Relaxed structures: P4/mmm TiAl(110) on I41/amd ZrSiO4(100)

5 cells of TiAl(110) on 2 of ZrSiO4(100), with [1-1-2] along [01-1]; the film is strained by +3.2% and −4.8% in the plane and +0.9% along its normal. The learned potential PET-MAD placed the film on the substrate, for up to three pairs of terminations. DFT then relaxed up to 6 Å on each side of the interface, with the rest of the substrate held and the rest of the film rigid, and the same atoms of each slab alone.

The strained slab of P4/mmm TiAl(110) alone (30 Al and 30 Ti atoms), relaxed in r2SCAN+rVV10:
60
Lattice="5.9897 6.6055 0 -5.9897 6.6055 0 0 0 23.04" pbc="T T F"
Al 0.067 2.52 6.547
Al 1.265 6.483 6.547
Al -2.329 7.804 6.547
Al 2.462 10.447 6.547
Al -1.131 11.768 6.547
Ti 2.463 3.84 6.565
Ti -1.132 5.162 6.565
Ti -4.726 6.484 6.565
Ti 3.66 7.805 6.565
Ti 0.066 9.126 6.565
Al -1.73 3.18 8.489
Ti 0.666 4.501 8.545
Ti -2.928 5.822 8.546
Al 3.062 5.823 8.489
Al -0.532 7.144 8.489
Ti 5.458 7.143 8.545
Al -4.126 8.465 8.489
Ti 1.864 8.464 8.545
Ti -1.73 9.786 8.545
Al 0.666 11.107 8.489
Al 0.068 2.52 10.518
Ti 2.463 3.841 10.535
Ti -1.13 5.162 10.535
Ti -4.724 6.483 10.535
Al 1.266 6.483 10.518
Al -2.328 7.804 10.518
Ti 3.661 7.804 10.535
Ti 0.068 9.125 10.535
Al 2.463 10.446 10.518
Al -1.13 11.768 10.518
Al -1.729 3.18 12.509
Ti 0.668 4.502 12.506
Ti -2.926 5.823 12.506
Al 3.063 5.822 12.509
Al -0.531 7.143 12.509
Ti 5.459 7.144 12.506
Al -4.125 8.464 12.509
Ti 1.865 8.465 12.506
Ti -1.728 9.786 12.506
Al 0.667 11.106 12.509
Al 0.069 2.519 14.522
Ti 2.466 3.838 14.501
Ti -1.128 5.159 14.501
Ti -4.722 6.48 14.501
Al 1.267 6.482 14.522
Al -2.327 7.803 14.522
Ti 3.663 7.801 14.501
Ti 0.07 9.122 14.501
Al 2.465 10.445 14.522
Al -1.129 11.766 14.522
Al -1.729 3.178 16.472
Ti 0.667 4.5 16.483
Ti -2.927 5.821 16.483
Al 3.063 5.82 16.472
Al -0.531 7.141 16.472
Ti 5.458 7.142 16.483
Al -4.125 8.463 16.472
Ti 1.865 8.463 16.483
Ti -1.729 9.784 16.483
Al 0.667 11.105 16.472
